Relaxed surfaces of Y3Pd3Ga8 (Immm)

Miller indices refer to the conventional cell with roughly a = 4.2 Å, b = 9.9 Å, c = 12.3 Å. A slab's termination, or an adsorbate's site, needn't be the most stable one. Unless it was free, the lattice is the bulk crystal's, which may come from another functional.

A (001) slab (16 Ga, 6 Pd and 6 Y atoms), relaxed in r2SCAN:
28
Lattice="4.195 0 0 0 9.8078 0 0 0 25.92" pbc="T T F"
Y 0 0 7.76
Ga 0 3.647 7.934
Ga 0 6.161 7.934
Ga 2.098 2.176 8.141
Ga 2.098 7.632 8.141
Pd 2.098 0 9.791
Y 2.098 4.904 9.87
Pd 0 2.09 9.953
Pd 0 7.718 9.953
Ga 2.098 2.13 11.428
Ga 2.098 7.678 11.428
Ga 0 3.644 11.958
Ga 0 6.163 11.958
Y 0 0 12.134
Y 2.098 4.904 13.786
Ga 2.098 1.259 13.962
Ga 2.098 8.548 13.962
Ga 0 2.774 14.492
Ga 0 7.034 14.492
Y 0 0 16.05
Pd 2.098 2.814 15.967
Pd 2.098 6.993 15.967
Pd 0 4.904 16.129
Ga 0 2.728 17.779
Ga 0 7.08 17.779
Ga 2.098 1.257 17.986
Ga 2.098 8.551 17.986
Y 2.098 4.904 18.16

A (100) slab (40 Ga, 15 Pd and 15 Y atoms), relaxed in r2SCAN:
70
Lattice="9.8078 0 0 0 12.2677 0 0 0 23.69" pbc="T T F"
Ga 1.408 2.189 7.47
Ga 8.4 2.189 7.47
Ga 2.226 4.73 7.5
Ga 7.582 4.73 7.5
Ga 2.226 7.537 7.5
Ga 7.582 7.537 7.5
Ga 1.408 10.079 7.47
Ga 8.4 10.079 7.47
Y 4.904 2.192 7.713
Y 4.904 10.076 7.713
Pd 2.671 0 7.809
Pd 7.137 0 7.809
Pd 0 6.134 7.834
Y 4.904 6.134 7.797
Y 0 0 9.515
Pd 4.904 0 9.711
Y 0 3.928 9.693
Ga 3.617 4.087 9.694
Ga 6.191 4.087 9.694
Ga 3.617 8.181 9.694
Ga 6.191 8.181 9.694
Y 0 8.339 9.693
Ga 2.748 1.61 9.763
Ga 7.059 1.61 9.763
Ga 2.748 10.657 9.763
Ga 7.059 10.657 9.763
Pd 2.121 6.134 9.869
Pd 7.687 6.134 9.869
Pd 2.838 0 11.845
Pd 6.97 0 11.845
Ga 1.245 1.998 11.845
Ga 8.563 1.998 11.845
Y 4.904 2.26 11.845
Ga 2.147 4.468 11.845
Ga 7.661 4.468 11.845
Pd 0 6.134 11.845
Y 4.904 6.134 11.845
Ga 2.147 7.799 11.845
Ga 7.661 7.799 11.845
Y 4.904 10.008 11.845
Ga 1.245 10.27 11.845
Ga 8.563 10.27 11.845
Pd 2.121 6.134 13.821
Pd 7.687 6.134 13.821
Ga 2.748 1.61 13.927
Ga 7.059 1.61 13.927
Ga 2.748 10.657 13.927
Ga 7.059 10.657 13.927
Pd 4.904 0 13.979
Y 0 3.928 13.997
Ga 3.617 4.087 13.996
Ga 6.191 4.087 13.996
Ga 3.617 8.181 13.996
Ga 6.191 8.181 13.996
Y 0 8.339 13.997
Y 0 0 14.175
Pd 2.671 0 15.881
Pd 7.137 0 15.881
Pd 0 6.134 15.856
Y 4.904 6.134 15.893
Y 4.904 2.192 15.977
Y 4.904 10.076 15.977
Ga 1.408 2.189 16.22
Ga 8.4 2.189 16.22
Ga 2.226 4.73 16.19
Ga 7.582 4.73 16.19
Ga 2.226 7.537 16.19
Ga 7.582 7.537 16.19
Ga 1.408 10.079 16.22
Ga 8.4 10.079 16.22

A (123) slab (40 Ga, 15 Pd and 15 Y atoms), relaxed in r2SCAN:
70
Lattice="8.1284 0 0 -3.752 12.3494 0 0 0 26.6679" pbc="T T F"
Ga 0.344 8.306 7.655
Ga 0.463 10.793 7.844
Ga -3.679 12.264 7.872
Ga 2.804 4.281 8.15
Pd 5.84 0.393 8.258
Ga -0.593 2.357 8.314
Y -0.815 5.459 8.263
Pd 5.17 3.349 8.414
Y 3.18 9.51 8.372
Y 2.939 1.209 8.465
Pd 4.431 6.173 8.597
Ga -2.128 8.149 8.569
Ga -1.973 10.717 8.746
Ga 1.932 6.672 8.796
Ga 1.265 3.17 10.042
Ga 1.474 11.367 10.224
Ga 5.26 1.641 10.428
Pd 6.998 3.661 10.709
Ga 3.73 7.497 10.654
Y 0.293 8.629 10.727
Pd -1.876 6.557 10.828
Y -0.03 0.357 10.906
Y 4.032 4.42 10.924
Ga 0.629 5.564 10.915
Pd -2.639 9.425 10.962
Ga -0.961 11.383 11.223
Ga 2.781 1.655 11.438
Ga 3.029 9.867 11.503
Ga 2.356 6.38 12.638
Ga 6.328 2.247 12.707
Ga 6.322 4.874 12.915
Pd -0.115 6.834 13.164
Ga 4.806 10.679 13.193
Y 1.387 11.815 13.239
Y 1.036 3.545 13.334
Pd -0.84 9.72 13.334
Y 5.062 7.625 13.429
Pd 2.187 0.257 13.504
Ga 1.642 8.761 13.475
Ga 3.879 2.216 13.753
Ga 7.845 0.71 14.03
Ga 3.873 4.843 13.961
Ga -0.709 5.435 15.229
Ga 3.419 9.573 15.164
Ga -0.719 8.057 15.445
Y 6.169 2.671 15.744
Pd 0.959 10.015 15.706
Pd 3.948 0.533 15.839
Ga 1.444 1.526 15.753
Y 2.102 6.733 15.762
Y -1.973 10.811 15.94
Pd 3.203 3.429 15.959
Ga 2.719 11.943 16.014
Ga 4.941 5.45 16.24
Ga 4.974 8.073 16.444
Ga 0.807 3.92 16.626
Ga 0.14 0.419 17.872
Ga 0.294 8.723 17.921
Pd 5.77 0.918 18.071
Ga 0.448 11.291 18.099
Y -0.867 5.881 18.203
Pd 5.03 3.741 18.254
Y 3.269 9.93 18.296
Y 2.887 1.631 18.405
Ga 2.665 4.734 18.354
Pd 4.361 6.697 18.41
Ga -0.732 2.809 18.518
Ga 1.999 7.176 18.796
Ga -2.143 8.647 18.824
Ga -2.024 11.134 19.013

A (011) slab (32 Ga, 12 Pd and 12 Y atoms), relaxed in r2SCAN with the first 26 atoms held:
56
Lattice="8.1284 0 0 -2.165 8.1059 0 0 0 30.6211" pbc="T T F"
Ga 0.662 2.348 11.952
Ga -0.421 6.401 11.952
Pd 6.299 1.682 12.643
Pd 5.216 5.735 12.643
Ga 3.807 1.017 13.333
Ga 2.725 5.07 13.333
Y 0.404 0.108 14.044
Y -0.678 4.161 14.044
Ga 2.028 2.713 14.218
Ga 0.946 6.766 14.218
Pd 4.495 3.372 14.277
Pd 3.413 7.425 14.277
Ga 6.197 1.655 15.311
Ga 5.114 5.708 15.311
Ga 0.504 2.306 16.191
Ga -0.579 6.359 16.191
Y 3.34 0.892 16.473
Y 2.258 4.945 16.473
Ga 5.094 3.532 16.755
Ga 4.012 7.585 16.755
Ga 0.484 0.129 17.636
Ga -0.598 4.182 17.636
Pd 1.103 2.466 18.669
Ga 3.57 3.125 18.728
Pd 0.02 6.519 18.669
Ga 2.487 7.177 18.728
Ga 3.176 7.334 8.118
Ga 5.588 7.989 8.289
Ga 6.835 4.026 8.531
Y 0.166 6.631 8.844
Ga 3.939 1.15 8.938
Y 1.155 2.41 8.891
Ga 2.855 4.986 8.918
Ga 6.421 1.703 9.853
Ga 5.338 5.791 9.865
Pd 8.118 0.001 11.008
Ga 1.364 4.717 11.016
Ga 2.497 0.652 11.062
Pd 6.993 4.04 11.104
Y 4.098 3.274 11.176
Y 3.027 7.316 11.312
Y 6.251 1.673 18.949
Y 5.172 5.72 18.956
Ga 2.923 0.783 19.615
Ga 1.786 4.817 19.589
Pd 0.465 0.126 20.252
Pd -0.654 4.167 20.328
Ga 4.963 3.498 21.175
Ga 3.777 7.522 21.164
Pd 6.792 1.807 21.729
Y 1.625 2.618 21.677
Pd 5.712 5.877 21.732
Y 0.537 6.639 21.667
Ga 4.224 1.151 22.044
Ga 3.163 5.165 22.033
Ga 0.102 0.032 22.76

A (130) slab (64 Ga, 24 Pd and 24 Y atoms), relaxed in r2SCAN:
112
Lattice="10.0632 0 0 4.8919 19.4507 0 0 0 25.6147" pbc="T T F"
Pd 12.784 13.429 8.111
Ga 8.085 6.716 8.441
Ga 10.483 9.911 8.449
Ga 3.012 0.171 8.45
Ga 5.486 16.554 8.456
Pd 7.424 1.994 8.562
Ga 10.558 5.451 8.642
Ga 2.332 7.838 8.637
Pd 4.905 11.737 8.609
Ga 7.988 15.222 8.663
Ga 9.777 17.544 8.667
Ga 4.427 9.353 8.849
Ga 9.58 3.093 8.948
Ga 7.097 12.8 8.855
Y 10.016 0.025 8.999
Y 2.455 2.997 9.025
Y 5.197 6.551 9.015
Y 7.481 9.734 8.97
Y 10.057 12.832 9.019
Y 12.628 16.186 9.033
Ga 11.819 19.075 8.962
Ga 5.069 1.501 9.306
Ga 7.3 4.401 9.299
Ga 12.582 11.15 9.265
Ga 4.872 14.193 9.275
Pd 10.124 7.683 9.675
Pd 7.529 17.431 9.745
Pd 2.491 5.815 10.212
Pd 9.923 15.583 10.339
Pd 4.889 3.965 10.457
Pd 12.261 13.795 10.807
Ga 2.301 0.195 11.077
Ga 7.904 7.441 11.052
Ga 5.496 8.593 11.148
Ga 9.77 9.855 11.079
Ga 8.071 11.923 11.14
Ga 5.33 17.21 11.102
Ga 0.579 2.199 11.201
Ga 12.991 18.322 11.189
Y 7.397 2.031 11.41
Y 4.804 11.794 11.455
Y 9.84 5.126 11.579
Y 2.459 8.601 11.572
Y 7.253 14.861 11.602
Y 9.938 18.367 11.606
Ga 11.734 11.512 11.746
Ga 4.278 1.855 11.789
Ga 6.784 5.108 11.77
Ga 4.254 14.884 11.771
Ga 2.592 3.79 11.938
Ga 4.475 6.233 11.933
Ga 10.008 13.482 12.023
Ga 11.978 16.052 12.028
Pd 7.442 9.744 12.328
Pd 10.022 0.04 12.391
Pd 9.857 7.86 12.797
Pd 7.292 17.641 12.818
Pd 2.235 6.011 13.224
Pd 9.707 15.757 13.287
Ga 5.171 9.45 13.587
Ga 7.141 12.019 13.591
Ga 9.665 2.261 13.676
Ga 12.674 19.268 13.682
Ga 5.473 0.942 13.844
Ga 7.979 4.196 13.825
Ga 2.831 10.617 13.844
Ga 5.415 13.989 13.869
Y 2.417 0.924 14.035
Y 7.211 7.134 14.009
Y 9.896 10.641 14.013
Y 4.627 16.901 14.043
Y 4.86 4.019 14.205
Y 12.345 13.707 14.16
Ga 1.615 3.852 14.414
Ga 4.158 7.179 14.425
Ga 9.956 5.856 14.537
Ga 11.819 8.291 14.512
Ga 9.078 13.578 14.474
Ga 7.379 15.646 14.535
Ga 11.652 16.909 14.466
Ga 9.245 18.06 14.563
Pd 4.888 11.707 14.808
Pd 7.368 2.086 15.158
Pd 7.226 9.918 15.275
Pd 9.766 0.235 15.403
Pd 9.62 8.07 15.87
Pd 7.025 17.819 15.94
Ga 4.957 1.65 16.316
Ga 7.188 4.55 16.309
Ga 12.277 11.308 16.34
Ga 4.567 14.351 16.349
Y 9.802 3.053 16.59
Y 2.241 6.025 16.616
Y 4.521 9.315 16.582
Y 7.091 12.669 16.596
Y 9.668 15.767 16.644
Y 11.952 18.951 16.599
Ga 2.677 2.958 16.667
Ga 5.33 6.426 16.653
Ga 10.051 12.702 16.76
Ga 12.722 16.148 16.765
Ga 7.372 7.957 16.948
Ga 1.699 0.599 16.973
Ga 9.16 10.279 16.951
Pd 12.244 13.764 17.006
Ga 4.753 17.663 16.978
Pd 4.833 4.056 17.053
Ga 9.245 5.879 17.165
Ga 11.663 8.947 17.159
Ga 6.666 15.59 17.165
Ga 9.064 18.785 17.174
Pd 4.365 12.072 17.503

A (112) slab (64 Ga, 24 Pd and 24 Y atoms), relaxed in r2SCAN:
112
Lattice="10.0632 0 0 4.742 15.3613 0 0 0 28.3605" pbc="T T F"
Ga 5.184 6.338 7.829
Pd 5.117 3.819 7.95
Ga 12.594 14.196 8.007
Y 7.589 2.35 8.246
Ga 0.766 2.251 8.327
Y 4.93 9.987 8.302
Ga 8.105 9.899 8.375
Pd 7.352 5.331 8.71
Pd 4.612 12.994 8.724
Ga 9.65 0.189 9.095
Ga 3.048 2.859 9.081
Ga 3.119 7.178 9.13
Ga 6.878 7.809 9.093
Ga 9.626 4.399 9.184
Ga 10.391 10.499 9.176
Ga 6.912 12.079 9.201
Ga 10.479 14.833 9.187
Y 7.339 15.165 9.344
Y 9.966 7.484 9.351
Pd 5.283 1.801 9.997
Ga 1.908 5.074 10.003
Pd 12.652 9.461 10.026
Ga 9.286 12.727 10.003
Y 4.977 4.864 10.516
Y 12.344 12.483 10.459
Ga 7.552 0.698 10.739
Ga 4.856 8.406 10.799
Pd 7.686 3.434 10.941
Pd 4.986 11.12 10.933
Ga 7.73 6.162 11.06
Ga 5.068 13.84 11.06
Y 10.312 2.097 11.414
Y 7.631 9.759 11.418
Ga 3.285 1.883 11.562
Ga 10.661 9.548 11.604
Pd 10.012 5.08 11.807
Pd 7.338 12.761 11.814
Ga 9.47 7.5 12.449
Ga 6.827 15.194 12.439
Ga 5.625 2.643 12.472
Y 2.56 7.173 12.506
Ga 13.017 10.326 12.483
Y 9.972 14.87 12.49
Ga 2.222 4.083 12.556
Ga 9.604 11.765 12.574
Ga 5.757 6.917 12.686
Ga 13.15 14.577 12.661
Pd 7.919 1.649 13.256
Pd 5.261 9.356 13.279
Ga 4.53 4.877 13.52
Ga 11.918 12.556 13.509
Y 7.597 4.66 13.722
Y 4.926 12.348 13.735
Ga 10.164 0.573 14.068
Ga 7.501 8.271 14.079
Pd 10.262 3.239 14.176
Pd 7.596 10.938 14.185
Ga 10.356 5.905 14.281
Ga 7.694 13.604 14.293
Y 2.869 1.829 14.625
Y 10.261 9.517 14.639
Ga 3.264 9.3 14.84
Ga 5.94 1.62 14.851
Pd 2.534 4.82 15.082
Pd 9.938 12.528 15.105
Ga 12.101 7.26 15.675
Ga 9.449 14.961 15.7
Ga 8.254 2.411 15.786
Ga 5.573 10.094 15.804
Ga 4.841 3.85 15.878
Ga 8.388 6.676 15.912
Y 5.234 7.003 15.855
Ga 12.233 11.533 15.888
Ga 5.709 14.344 15.922
Y 12.627 14.668 15.87
Pd 0.457 1.415 16.546
Pd 7.845 9.097 16.553
Ga 7.197 4.628 16.756
Ga 4.51 12.293 16.798
Y 10.227 4.418 16.943
Y 7.546 12.08 16.946
Ga 2.726 0.336 17.3
Ga 10.128 8.014 17.3
Pd 2.809 3.056 17.428
Pd 10.172 10.742 17.419
Ga 2.938 5.77 17.562
Ga 10.305 13.479 17.622
Y 12.881 9.312 17.845
Y 5.514 1.694 17.901
Pd 5.206 4.715 18.335
Ga 8.572 1.449 18.358
Ga 5.886 9.103 18.357
Pd 12.574 12.376 18.363
Y 7.891 6.692 19.01
Y 5.197 14.373 19.016
Ga 0.882 2.097 19.159
Ga 7.467 3.678 19.185
Ga 4.676 6.999 19.23
Ga 8.232 9.777 19.176
Ga 12.12 14.705 19.174
Ga 10.98 6.367 19.268
Ga 4.747 11.318 19.279
Ga 8.207 13.988 19.265
Pd 3.182 1.183 19.637
Pd 10.506 8.845 19.65
Ga 9.752 4.277 19.986
Ga 7.029 11.925 20.033
Y 2.864 4.189 20.059
Y 10.269 11.827 20.115
Pd 12.74 10.357 20.41
Ga 10.006 15.342 20.354
Ga 2.611 7.839 20.532

A (121) slab (32 Ga, 12 Pd and 12 Y atoms), relaxed in r2SCAN:
56
Lattice="8.1284 0 0 0.0464 10.0631 0 0 0 27.2252" pbc="T T F"
Ga 0.806 4.644 7.806
Ga 3.229 5.42 7.856
Ga 7.707 0.361 8.112
Y 0.952 7.604 8.137
Ga 5.741 2.081 8.691
Ga 6.234 8.367 8.819
Y 6.046 5.222 8.985
Pd 3.818 7.794 8.958
Pd 1.864 0.169 9.122
Pd 0.085 2.6 9.128
Ga 4.415 0.08 9.739
Y 3.017 2.866 9.759
Ga 0.704 4.821 10.421
Ga 3.082 5.878 10.364
Ga 7.691 7.201 10.732
Ga 2.047 8.205 10.834
Y 7.818 0.177 11.122
Ga 6.501 2.946 11.084
Pd 2.627 0.478 11.869
Ga 4.663 4.647 11.876
Pd 0.846 2.838 12.069
Y 4.886 7.872 12.061
Ga 5.087 0.968 12.179
Pd 7.079 5.247 12.299
Ga 3.319 2.716 12.971
Y 1.953 5.511 13.134
Ga 7.744 7.5 13.382
Ga 2.057 8.586 13.376
Ga 0.889 0.834 13.843
Ga 6.623 9.811 13.849
Y 6.68 2.823 14.091
Ga 5.314 5.618 14.254
Pd 1.554 3.087 14.926
Ga 3.546 7.366 15.046
Y 3.747 0.462 15.164
Pd 7.787 5.496 15.157
Ga 3.97 3.687 15.349
Pd 6.006 7.856 15.356
Ga 2.132 5.388 16.142
Y 0.815 8.157 16.103
Ga 6.586 0.129 16.391
Ga 0.942 1.133 16.493
Ga 7.929 3.513 16.804
Ga 5.551 2.456 16.862
Y 5.616 5.468 17.466
Ga 4.218 8.254 17.486
Pd 0.42 5.734 18.097
Pd 6.769 8.165 18.103
Y 2.587 3.112 18.24
Pd 4.815 0.54 18.267
Ga 2.446 10.03 18.406
Ga 2.892 6.253 18.534
Y 7.681 0.73 19.088
Ga 0.926 7.973 19.114
Ga 5.404 2.914 19.369
Ga 7.827 3.69 19.419
